Relaxed structures from a DFT study of S on As's site at the As core of the Lomer edge dislocation in GaAs (F-43m)

They can include metastable forms and reference structures, such as a clean host or a free molecule. Learned potentials proposed many of the starting structures, and made any amorphous part.

The defect in the dipole's cell (As279Ga280S, charge -1), relaxed in r2SCAN:
560
Lattice="19.9079 -20.1493 -2.0116 19.9108 20.1493 1.9971 0 0 16.0337" pbc="T T T"
As 30.465 -4.915 -0.05
Ga 27.754 -0.625 -0.052
Ga 19.975 -17.989 -0.009
As 22.064 -16.558 -0.01
As 18.12 -16.471 -0.007
Ga 24.43 -12.291 -0.013
Ga 20.448 -12.24 -0.008
Ga 16.545 -12.143 -0.007
Ga 12.629 -11.986 -0.005
As 26.504 -10.899 -0.015
As 18.531 -10.755 -0.008
As 22.457 -10.809 -0.009
As 10.614 -10.68 -0.004
As 14.635 -10.682 -0.006
Ga 8.633 -6.679 -0.003
Ga 12.595 -6.678 -0.005
Ga 16.492 -6.567 -0.006
Ga 20.357 -6.479 -0.009
Ga 24.357 -6.482 -0.014
Ga 28.416 -6.435 -0.027
Ga 32.569 -6.388 0.021
As 10.614 -5.364 -0.004
As 6.728 -5.227 -0.003
As 14.499 -5.226 -0.005
As 18.346 -5.038 -0.007
As 22.302 -5.03 -0.01
As 26.323 -4.99 -0.017
As 34.676 -4.925 0.006
Ga 9.402 -1.241 -0.005
Ga 11.835 -1.238 -0.005
Ga 5.569 -0.822 -0.003
Ga 15.674 -0.821 -0.007
Ga 1.571 -0.735 -0.004
Ga 19.681 -0.738 -0.01
Ga 23.708 -0.694 -0.017
Ga 37.383 -0.679 -0.032
Ga 33.414 -0.558 -0.015
As 19.596 -19.387 1.999
Ga 18.316 -15.07 2.003
Ga 22.267 -15.137 1.996
As 20.347 -13.655 1.999
As 24.351 -13.739 1.994
As 16.48 -13.518 1.999
Ga 18.525 -9.362 1.997
Ga 22.451 -9.367 1.996
Ga 26.484 -9.42 1.993
Ga 30.511 -9.413 1.993
Ga 10.614 -9.338 2
Ga 14.623 -9.337 1.999
As 8.606 -8.021 2.001
As 12.621 -8.02 1.999
As 16.573 -7.936 1.998
As 20.464 -7.902 1.996
As 24.456 -7.936 1.995
As 28.48 -7.908 1.993
Ga 10.617 -4.031 2
Ga 6.852 -3.867 2.001
Ga 14.383 -3.865 1.999
Ga 29.85 -3.768 1.994
Ga 18.147 -3.626 1.997
Ga 22.091 -3.602 1.995
Ga 26.096 -3.554 1.996
Ga 34.961 -3.442 1.99
As 8.795 -2.514 2
As 12.439 -2.513 2
As 5.136 -2.212 2.002
As 16.103 -2.212 1.998
As 20.026 -2.144 1.996
As 23.998 -2.11 1.997
As 37.09 -2.081 1.989
As 28.054 -2.022 1.994
S 33.204 -1.823 1.993
Ga 8.195 1.912 2.001
Ga 13.05 1.911 1.999
Ga 4.073 2.104 2.003
Ga 17.174 2.103 1.997
Ga 21.186 2.152 1.998
Ga 25.099 2.22 1.995
Ga 35.989 2.258 1.992
Ga 28.798 2.651 1.996
Ga 32.272 2.68 1.99
As 10.621 3.108 2
As 6.254 3.471 2.001
As 14.99 3.471 1.998
As 19.092 3.588 1.999
As 23.049 3.659 1.996
As 26.776 3.916 1.996
As 34.295 3.935 1.991
As 30.525 4.261 1.993
Ga 8.6 7.714 1.999
Ga 12.634 7.718 2
Ga 16.709 7.865 1.998
Ga 20.691 7.913 1.996
Ga 24.597 8.002 1.996
Ga 28.512 8.16 1.994
As 10.615 9.238 1.998
As 14.632 9.261 1.998
As 18.679 9.35 1.998
As 22.61 9.394 1.996
As 26.505 9.464 1.995
Ga 24.645 13.582 1.994
Ga 16.747 13.71 2.011
Ga 20.775 13.674 1.996
As 18.83 15.13 1.998
As 22.791 15.112 1.996
Ga 19.971 -17.991 4.008
As 22.06 -16.559 4
As 18.107 -16.483 4.006
Ga 24.43 -12.29 4.001
Ga 20.449 -12.238 4.003
Ga 16.544 -12.142 4.003
Ga 12.628 -11.987 4.004
As 26.504 -10.899 4.001
As 18.531 -10.755 4.002
As 22.458 -10.807 4.002
As 10.614 -10.68 4.004
As 14.634 -10.683 4.003
Ga 8.633 -6.679 4.006
Ga 12.595 -6.678 4.004
Ga 16.492 -6.567 4.003
Ga 20.357 -6.479 4.002
Ga 24.357 -6.482 4.003
Ga 28.417 -6.435 4.014
Ga 32.57 -6.388 3.964
As 10.614 -5.364 4.005
As 6.729 -5.227 4.006
As 14.499 -5.226 4.004
As 18.346 -5.039 4.002
As 22.303 -5.03 4.001
As 26.324 -4.991 4.009
As 30.465 -4.917 4.037
As 34.676 -4.925 3.973
Ga 9.402 -1.241 4.005
Ga 11.835 -1.239 4.005
Ga 5.569 -0.822 4.007
Ga 15.674 -0.821 4.003
Ga 1.572 -0.735 4.011
Ga 19.68 -0.738 4.003
Ga 23.707 -0.694 4.012
Ga 37.385 -0.679 4.009
Ga 27.754 -0.623 4.039
Ga 33.412 -0.555 3.999
As 7.761 0.531 4.006
As 13.481 0.531 4.004
As 3.7 0.702 4.008
As 17.547 0.7 4.001
As 21.573 0.751 4.004
As 25.588 0.838 3.999
As 35.533 0.881 3.999
As 29.292 1.298 3.989
As 31.796 1.307 3.968
Ga 10.62 4.633 4.005
Ga 6.41 4.912 4.006
Ga 14.83 4.913 4.003
Ga 18.881 5.012 4.003
Ga 22.833 5.068 4.001
Ga 26.682 5.292 3.999
Ga 34.377 5.303 3.998
Ga 30.527 5.561 3.997
As 8.587 6.213 4.005
As 12.652 6.214 4.004
As 16.794 6.414 4.004
As 20.8 6.492 4.001
As 24.667 6.624 4
As 28.518 6.826 3.999
As 32.534 6.829 3.996
Ga 14.647 10.742 4.005
Ga 18.679 10.796 4.001
Ga 22.611 10.788 4.001
Ga 26.516 10.81 3.999
As 12.634 12.245 4.004
As 16.669 12.233 4.002
As 24.566 12.213 3.999
As 20.672 12.251 4.001
Ga 23.003 16.523 4
Ga 19.068 16.554 4.002
As 21.13 18.012 4.001
As 32.863 -1.989 5.949
As 19.57 -19.396 6.006
Ga 18.313 -15.074 6.009
Ga 22.265 -15.138 6.005
As 20.345 -13.657 6.006
As 24.35 -13.741 6.004
As 16.476 -13.522 6.005
Ga 18.526 -9.362 6.007
Ga 22.453 -9.366 6.007
Ga 26.487 -9.413 6.007
Ga 10.614 -9.339 6.009
Ga 14.622 -9.338 6.008
As 8.606 -8.021 6.01
As 12.621 -8.02 6.008
As 16.573 -7.936 6.008
As 20.466 -7.902 6.007
As 24.459 -7.935 6.009
As 28.49 -7.904 6.019
Ga 10.616 -4.031 6.009
Ga 6.848 -3.866 6.01
Ga 14.385 -3.864 6.008
Ga 18.155 -3.624 6.006
Ga 22.116 -3.596 6.005
Ga 26.197 -3.521 6.011
Ga 34.838 -3.497 6.001
Ga 30.5 -3.324 6.004
As 8.792 -2.514 6.009
As 12.439 -2.513 6.01
As 5.128 -2.213 6.011
As 16.106 -2.213 6.007
As 20.038 -2.143 6.006
As 24.038 -2.119 6.01
As 37.014 -2.108 5.999
As 28.181 -2.014 6.017
Ga 8.193 1.911 6.011
Ga 13.05 1.911 6.008
Ga 4.069 2.104 6.014
Ga 17.174 2.103 6.006
Ga 21.185 2.152 6.009
Ga 25.1 2.216 6.008
Ga 35.97 2.24 6.024
Ga 28.799 2.648 5.996
Ga 32.271 2.645 5.99
As 10.621 3.107 6.009
As 6.252 3.47 6.011
As 14.989 3.471 6.008
As 19.092 3.588 6.008
As 23.05 3.657 6.005
As 26.776 3.913 6
As 34.284 3.924 5.998
As 30.536 4.247 5.991
Ga 8.6 7.715 6.011
Ga 12.634 7.718 6.009
Ga 16.709 7.865 6.009
Ga 20.69 7.913 6.005
Ga 24.597 8.002 6.005
Ga 28.512 8.16 6.003
As 10.615 9.238 6.01
As 14.632 9.261 6.012
As 18.679 9.35 6.005
As 22.611 9.394 6.005
As 26.505 9.464 6.004
Ga 24.646 13.581 6.005
Ga 16.747 13.71 5.994
Ga 20.775 13.674 6.007
As 18.83 15.13 6.006
As 22.791 15.112 6.005
Ga 19.962 -17.994 8.008
As 22.055 -16.562 8.007
As 18.1 -16.485 8.01
Ga 24.432 -12.289 8.007
Ga 20.448 -12.239 8.01
Ga 16.542 -12.146 8.01
Ga 12.626 -11.992 8.012
As 26.507 -10.897 8.009
As 18.529 -10.757 8.01
As 22.458 -10.809 8.011
As 10.613 -10.683 8.013
As 14.632 -10.686 8.011
Ga 8.633 -6.679 8.014
Ga 12.597 -6.677 8.012
Ga 16.496 -6.565 8.011
Ga 20.367 -6.476 8.01
Ga 24.38 -6.469 8.01
Ga 28.481 -6.385 8.013
Ga 32.565 -6.376 8.007
As 10.614 -5.364 8.013
As 6.728 -5.227 8.014
As 14.502 -5.226 8.012
As 18.352 -5.038 8.01
As 22.316 -5.028 8.009
As 26.357 -4.982 8.011
As 34.686 -4.965 7.999
As 30.523 -4.864 8.002
Ga 9.4 -1.24 8.013
Ga 11.833 -1.238 8.013
Ga 5.561 -0.821 8.015
Ga 15.676 -0.82 8.011
Ga 1.554 -0.735 8.018
Ga 19.685 -0.738 8.011
Ga 23.72 -0.695 8.014
Ga 37.336 -0.687 8.005
Ga 27.774 -0.62 8.017
Ga 33.279 -0.622 7.985
As 7.757 0.531 8.014
As 13.481 0.531 8.012
As 3.69 0.7 8.017
As 17.548 0.7 8.01
As 21.578 0.749 8.012
As 25.596 0.839 8.012
As 35.462 0.847 8.008
As 29.284 1.321 8.007
As 31.776 1.323 8.001
Ga 10.621 4.634 8.014
Ga 6.41 4.912 8.015
Ga 14.829 4.914 8.012
Ga 18.88 5.012 8.012
Ga 22.832 5.069 8.009
Ga 26.682 5.289 8.005
Ga 34.372 5.297 8.003
Ga 30.53 5.55 7.999
As 8.587 6.212 8.015
As 12.651 6.216 8.013
As 16.794 6.413 8.013
As 20.8 6.493 8.008
As 24.668 6.623 8.007
As 28.522 6.819 8.003
As 32.532 6.825 8.003
Ga 10.619 10.75 8.009
Ga 14.636 10.762 8.008
Ga 18.674 10.801 8.005
Ga 22.611 10.787 8.01
Ga 26.517 10.808 8.009
As 16.665 12.244 8.002
As 24.566 12.211 8.009
As 12.631 12.285 8.004
As 20.671 12.251 8.01
Ga 22.99 16.525 8.009
Ga 19.027 16.561 8.012
As 21.109 18.01 8.01
As 19.57 -19.396 10.01
Ga 18.313 -15.074 10.01
Ga 22.266 -15.138 10.009
As 20.344 -13.658 10.013
As 24.351 -13.74 10.01
As 16.476 -13.522 10.014
Ga 18.528 -9.361 10.013
Ga 22.459 -9.362 10.012
Ga 26.501 -9.404 10.009
Ga 30.527 -9.397 10.01
Ga 10.614 -9.339 10.016
Ga 14.623 -9.338 10.014
As 8.607 -8.021 10.018
As 12.621 -8.02 10.016
As 16.574 -7.936 10.015
As 20.468 -7.901 10.013
As 24.466 -7.931 10.011
As 28.502 -7.89 10.01
Ga 10.616 -4.031 10.017
Ga 6.846 -3.866 10.018
Ga 14.387 -3.863 10.016
Ga 18.16 -3.624 10.014
Ga 22.128 -3.595 10.012
Ga 26.224 -3.519 10.013
Ga 34.82 -3.508 10.007
Ga 30.527 -3.37 10.01
As 8.791 -2.514 10.017
As 12.439 -2.513 10.017
As 5.125 -2.214 10.019
As 16.109 -2.213 10.015
As 20.045 -2.145 10.013
As 24.055 -2.119 10.014
As 36.996 -2.111 10.005
As 28.215 -2.017 10.011
As 32.834 -2.005 10.009
Ga 8.192 1.912 10.019
Ga 13.049 1.912 10.017
Ga 4.067 2.104 10.021
Ga 17.173 2.104 10.014
Ga 21.185 2.152 10.015
Ga 25.096 2.221 10.012
Ga 35.962 2.227 10.007
Ga 28.794 2.661 10.013
Ga 32.267 2.662 10.006
As 10.621 3.108 10.018
As 6.251 3.47 10.019
As 14.989 3.472 10.016
As 19.091 3.589 10.017
As 23.047 3.661 10.013
As 26.771 3.92 10.012
As 34.287 3.925 10.007
As 30.53 4.258 10.01
Ga 8.605 7.72 10.016
Ga 12.635 7.724 10.015
Ga 16.706 7.871 10.014
Ga 20.689 7.915 10.011
Ga 24.598 7.999 10.013
Ga 28.515 8.151 10.011
As 10.619 9.246 10.016
As 14.631 9.27 10.014
As 18.678 9.354 10.011
As 22.612 9.393 10.013
As 26.509 9.458 10.012
Ga 24.645 13.582 10.012
Ga 16.754 13.695 10.015
Ga 20.773 13.677 10.015
As 18.825 15.128 10.014
As 22.789 15.112 10.013
Ga 19.97 -17.992 12.008
As 22.059 -16.56 12.013
As 18.106 -16.483 12.013
Ga 24.432 -12.289 12.013
Ga 20.45 -12.238 12.015
Ga 16.545 -12.142 12.016
Ga 12.629 -11.987 12.02
As 26.507 -10.897 12.01
As 18.531 -10.755 12.016
As 22.459 -10.808 12.014
As 10.614 -10.68 12.021
As 14.635 -10.683 12.019
Ga 8.633 -6.679 12.022
Ga 12.597 -6.678 12.02
Ga 16.496 -6.566 12.018
Ga 20.367 -6.476 12.016
Ga 24.38 -6.469 12.013
Ga 28.481 -6.385 12.007
Ga 32.564 -6.377 12.012
As 10.614 -5.364 12.021
As 6.728 -5.227 12.022
As 14.501 -5.226 12.02
As 18.352 -5.039 12.018
As 22.316 -5.029 12.016
As 26.357 -4.982 12.015
As 34.686 -4.965 12.013
As 30.522 -4.865 12.018
Ga 9.4 -1.241 12.021
Ga 11.833 -1.238 12.021
Ga 5.561 -0.822 12.023
Ga 15.676 -0.821 12.019
Ga 1.554 -0.735 12.022
Ga 19.684 -0.738 12.016
Ga 23.72 -0.695 12.015
Ga 37.336 -0.687 12.006
Ga 27.773 -0.62 12.004
Ga 33.28 -0.621 12.033
As 7.757 0.53 12.022
As 13.481 0.53 12.02
As 3.69 0.699 12.023
As 17.548 0.7 12.017
As 21.578 0.749 12.018
As 25.595 0.839 12.011
As 35.462 0.847 12.006
As 29.284 1.322 12.018
As 31.776 1.323 12.012
Ga 10.622 4.637 12.021
Ga 6.412 4.913 12.022
Ga 14.829 4.917 12.019
Ga 18.878 5.015 12.02
Ga 22.83 5.071 12.017
Ga 26.682 5.289 12.019
Ga 34.372 5.297 12.011
Ga 30.53 5.55 12.021
As 8.589 6.216 12.022
As 12.652 6.22 12.021
As 16.792 6.419 12.021
As 20.798 6.496 12.018
As 24.668 6.623 12.019
As 28.522 6.819 12.018
As 32.532 6.825 12.015
Ga 14.639 10.756 12.021
Ga 18.678 10.796 12.018
Ga 22.611 10.788 12.017
Ga 26.517 10.808 12.014
As 16.671 12.233 12.019
As 24.567 12.212 12.015
As 12.638 12.27 12.021
As 20.672 12.251 12.018
Ga 22.985 16.526 12.017
Ga 19.014 16.561 12.019
As 21.1 18.007 12.018
As 19.594 -19.387 14.017
Ga 18.316 -15.071 14.016
Ga 22.267 -15.138 14.017
As 20.347 -13.656 14.019
As 24.351 -13.741 14.017
As 16.48 -13.518 14.02
Ga 18.527 -9.362 14.021
Ga 22.453 -9.367 14.018
Ga 26.487 -9.413 14.013
Ga 30.526 -9.399 14.022
Ga 10.614 -9.338 14.025
Ga 14.623 -9.337 14.023
As 8.606 -8.021 14.026
As 12.621 -8.02 14.024
As 16.574 -7.936 14.023
As 20.466 -7.902 14.02
As 24.459 -7.936 14.015
As 28.49 -7.904 14.001
Ga 10.616 -4.031 14.025
Ga 6.848 -3.866 14.026
Ga 14.385 -3.864 14.024
Ga 18.155 -3.624 14.022
Ga 22.115 -3.596 14.018
Ga 26.196 -3.52 14.014
Ga 34.839 -3.498 14.012
Ga 30.5 -3.324 14.015
As 8.792 -2.514 14.025
As 12.439 -2.513 14.025
As 5.128 -2.213 14.027
As 16.106 -2.213 14.023
As 20.038 -2.144 14.02
As 24.038 -2.119 14.019
As 37.014 -2.108 14.012
As 28.181 -2.014 14.003
Ga 8.194 1.911 14.025
Ga 13.05 1.912 14.023
Ga 4.069 2.103 14.026
Ga 17.174 2.104 14.021
Ga 21.185 2.152 14.02
Ga 25.1 2.217 14.015
Ga 35.969 2.24 13.991
Ga 28.799 2.648 14.031
Ga 32.271 2.646 14.023
As 10.621 3.108 14.024
As 6.252 3.47 14.025
As 14.989 3.472 14.023
As 19.092 3.589 14.023
As 23.05 3.658 14.02
As 26.777 3.913 14.025
As 34.284 3.924 14.017
As 30.535 4.247 14.029
Ga 8.605 7.72 14.027
Ga 12.635 7.724 14.026
Ga 16.706 7.871 14.027
Ga 20.688 7.916 14.023
Ga 24.597 8.002 14.022
Ga 28.512 8.16 14.018
As 10.62 9.246 14.026
As 14.631 9.27 14.029
As 18.677 9.354 14.025
As 22.61 9.394 14.022
As 26.505 9.464 14.019
Ga 24.645 13.582 14.019
Ga 16.754 13.695 14.024
Ga 20.773 13.677 14.021
As 18.825 15.128 14.023
As 22.79 15.111 14.021
As 32.864 -1.99 14.068
As 7.761 0.531 16.03
As 13.481 0.531 16.028
As 3.7 0.702 16.032
As 17.547 0.7 16.025
As 21.573 0.751 16.026
As 25.588 0.838 16.024
As 35.531 0.881 16.018
As 29.292 1.298 16.036
As 31.798 1.307 16.045
Ga 10.621 4.633 16.029
Ga 6.411 4.912 16.03
Ga 14.829 4.914 16.028
Ga 18.881 5.011 16.028
Ga 22.833 5.068 16.024
Ga 26.681 5.291 16.026
Ga 34.377 5.303 16.017
Ga 30.527 5.562 16.023
As 8.588 6.212 16.029
As 12.652 6.215 16.028
As 16.794 6.413 16.028
As 20.8 6.493 16.025
As 24.667 6.624 16.026
As 28.518 6.826 16.023
As 32.535 6.829 16.022
Ga 14.636 10.762 16.034
Ga 18.674 10.801 16.032
Ga 22.61 10.788 16.025
Ga 26.516 10.81 16.024
As 16.665 12.244 16.037
As 24.565 12.213 16.024
As 12.631 12.285 16.038
As 20.671 12.252 16.026
Ga 22.99 16.525 16.025
Ga 19.027 16.561 16.026
As 21.109 18.01 16.025
